Relaxed point defects in ScTa4Ge3 (I4/mcm)

Each is one defect in a periodic cell, named by the atoms that it adds and removes. Nearby atoms may have rearranged, and its site needn't be the most stable one. Unless it was free, the lattice is the bulk crystal's, which may come from another functional.

One Sc vacancy (Ge24Sc7Ta32), relaxed in r2SCAN:
63
Lattice="-6.7005 -6.7005 0 6.7005 -6.7005 0 0 0 12.0135" pbc="T T T"
Ge 0.872 -11.128 0
Ge -0.897 -9.166 0
Ge -4.428 -7.573 0
Ge 2.465 -7.597 0
Sc 0 -6.7 0
Ge -2.465 -5.804 0
Ge 4.428 -5.828 0
Ge 0.897 -4.235 0
Sc -3.35 -3.35 0
Sc 3.35 -3.35 0
Ge -0.872 -2.273 0
Ta 1.088 -8.999 1.844
Ta -2.299 -7.788 1.844
Ta 2.299 -5.613 1.844
Ta -1.088 -4.402 1.844
Ta -1.083 -11.123 1.901
Ta 4.423 -7.783 1.901
Ta -4.423 -5.618 1.901
Ta 1.083 -2.277 1.901
Ge 0 -6.7 2.97
Ge -3.35 -3.35 2.992
Ge 3.35 -3.35 2.992
Ge 0 0 3.053
Ta 1.079 -11.126 4.144
Ta -1.069 -8.985 4.109
Ta -4.426 -7.78 4.144
Ta 2.285 -7.769 4.109
Ta -2.285 -5.631 4.109
Ta 4.426 -5.621 4.144
Ta 1.069 -4.415 4.109
Ta -1.079 -2.275 4.144
Ge -0.911 -10.958 6.007
Ge 0.918 -9.127 6.007
Ge -2.427 -7.618 6.007
Ge 4.258 -7.611 6.007
Sc 0 -6.7 6.007
Ge -4.258 -5.79 6.007
Ge 2.427 -5.783 6.007
Ge -0.918 -4.274 6.007
Sc -3.35 -3.35 6.007
Sc 3.35 -3.35 6.007
Ge 0.911 -2.443 6.007
Sc 0 0 6.007
Ta 1.079 -11.126 7.87
Ta -1.069 -8.985 7.904
Ta -4.426 -7.78 7.87
Ta 2.285 -7.769 7.904
Ta -2.285 -5.631 7.904
Ta 4.426 -5.621 7.87
Ta 1.069 -4.415 7.904
Ta -1.079 -2.275 7.87
Ge 0 -6.7 9.044
Ge -3.35 -3.35 9.022
Ge 3.35 -3.35 9.022
Ge 0 0 8.961
Ta -1.083 -11.123 10.112
Ta 4.423 -7.783 10.112
Ta -4.423 -5.618 10.112
Ta 1.083 -2.277 10.112
Ta 1.088 -8.999 10.17
Ta -2.299 -7.788 10.17
Ta 2.299 -5.613 10.17
Ta -1.088 -4.402 10.17

One Ta vacancy (Ge24Sc8Ta31), relaxed in r2SCAN:
63
Lattice="-6.7005 -6.7005 0 6.7005 -6.7005 0 0 0 12.0135" pbc="T T T"
Ge 0.902 -10.951 0.012
Sc -3.349 -10.045 0.005
Ge -0.9 -9.149 0.012
Sc -6.695 -6.699 0.005
Ge 4.283 -5.768 0.004
Sc 3.33 -10.036 0.069
Ge 2.446 -7.605 0.052
Sc 0.015 -6.72 0.069
Ta -1.008 -11.058 1.92
Ta -2.317 -7.751 1.895
Ta 4.463 -7.746 1.869
Ta -4.401 -5.668 1.895
Ta 2.305 -5.588 1.869
Ta -1.076 -4.426 1.886
Ta 1.06 -2.291 1.884
Ge -0.015 -6.715 3.001
Ge -3.365 -3.365 3.001
Ge 3.341 -3.344 3.015
Ge 0.006 -0.009 3.015
Ta 2.311 -7.74 3.973
Ta 1.061 -11.164 4.139
Ta -1.113 -8.99 4.139
Ta -4.406 -7.756 4.116
Ta 4.424 -5.627 4.137
Ta 1.058 -4.403 4.122
Ta -1.053 -2.292 4.122
Ta -2.269 -5.62 4.151
Ge -0.912 -10.963 6.021
Sc 3.348 -10.051 5.978
Ge 0.922 -9.129 5.95
Ge -2.437 -7.623 6.006
Ge 4.249 -7.62 5.976
Sc 0 -6.703 5.978
Sc 6.689 -6.706 6.005
Ge -4.273 -5.787 6.006
Ge 2.431 -5.802 5.976
Ge -0.918 -4.268 6.025
Sc 3.344 -3.361 6.005
Ge 0.914 -2.437 6.007
Ta 1.078 -11.115 7.876
Ta -1.064 -8.972 7.876
Ta -4.425 -7.775 7.87
Ta 2.268 -7.782 7.859
Ta -2.287 -5.637 7.89
Ta 4.407 -5.644 7.881
Ta 1.078 -4.433 7.874
Ta -1.083 -2.273 7.874
Ge -3.351 -10.047 9.001
Ge 3.348 -10.043 9.009
Ge -6.697 -6.701 9.001
Ge 0.008 -6.702 9.009
Ta -1.061 -11.112 10.124
Ta -2.27 -7.772 10.147
Ta 4.424 -7.766 10.138
Ta -4.422 -5.62 10.147
Ta 2.285 -5.627 10.138
Ta -1.073 -4.423 10.133
Ta 1.071 -2.279 10.141
Ta 1.091 -8.96 10.174
Ge -4.268 -7.618 12.003
Ge -2.425 -5.775 12.002
Ge 0.91 -4.27 12.001
Ge -0.92 -2.441 12.001

One Ge vacancy (Ge23Sc8Ta32), relaxed in r2SCAN:
63
Lattice="-6.7005 -6.7005 0 6.7005 -6.7005 0 0 0 12.0135" pbc="T T T"
Ge 0.9 -10.975 0
Sc 3.262 -9.913 0
Ge -0.924 -9.151 0
Ge -4.266 -7.617 0
Sc 0.138 -6.788 0
Sc 6.677 -6.703 0
Ge 4.123 -5.928 0
Ge -2.401 -5.751 0
Ge 0.929 -4.295 0
Sc 3.348 -3.374 0
Ge -0.945 -2.421 0
Ta -1.126 -11.177 1.809
Ta -2.274 -7.759 1.856
Ta 4.438 -7.739 1.936
Ta -4.409 -5.624 1.856
Ta 2.311 -5.612 1.936
Ta -1.074 -4.424 1.857
Ta 1.067 -2.283 1.876
Ta 0.943 -9.107 1.989
Ge -3.33 -10.03 2.994
Ge -6.68 -6.681 2.994
Ge -0.004 -6.69 2.976
Ge -3.34 -3.354 2.976
Ta 2.303 -7.747 4.05
Ta 1.086 -11.11 4.124
Ta -1.059 -8.964 4.124
Ta -4.415 -7.765 4.132
Ta -2.274 -5.625 4.123
Ta 4.428 -5.623 4.135
Ta 1.086 -4.413 4.116
Ta -1.063 -2.264 4.116
Sc 0.005 -13.394 6.007
Ge -0.895 -10.946 6.007
Sc -3.343 -10.046 6.007
Sc 3.358 -10.041 6.007
Ge 0.939 -9.112 6.007
Ge -2.432 -7.609 6.007
Ge 4.267 -7.616 6.007
Sc 0.009 -6.693 6.007
Ge -4.258 -5.782 6.007
Ge 2.435 -5.784 6.007
Ge -0.912 -4.262 6.007
Ge 0.918 -2.432 6.007
Ta 1.086 -11.11 7.89
Ta -1.059 -8.964 7.89
Ta -4.415 -7.765 7.881
Ta -2.274 -5.625 7.891
Ta 4.428 -5.623 7.878
Ta 1.086 -4.413 7.897
Ta -1.063 -2.264 7.897
Ta 2.303 -7.747 7.964
Ge -3.33 -10.03 9.019
Ge -6.68 -6.681 9.019
Ge -0.004 -6.69 9.037
Ge -3.34 -3.354 9.037
Ta 0.943 -9.107 10.024
Ta 4.438 -7.739 10.078
Ta 2.311 -5.612 10.078
Ta 1.067 -2.283 10.138
Ta -1.126 -11.177 10.204
Ta -2.274 -7.759 10.158
Ta -4.409 -5.624 10.158
Ta -1.074 -4.424 10.156
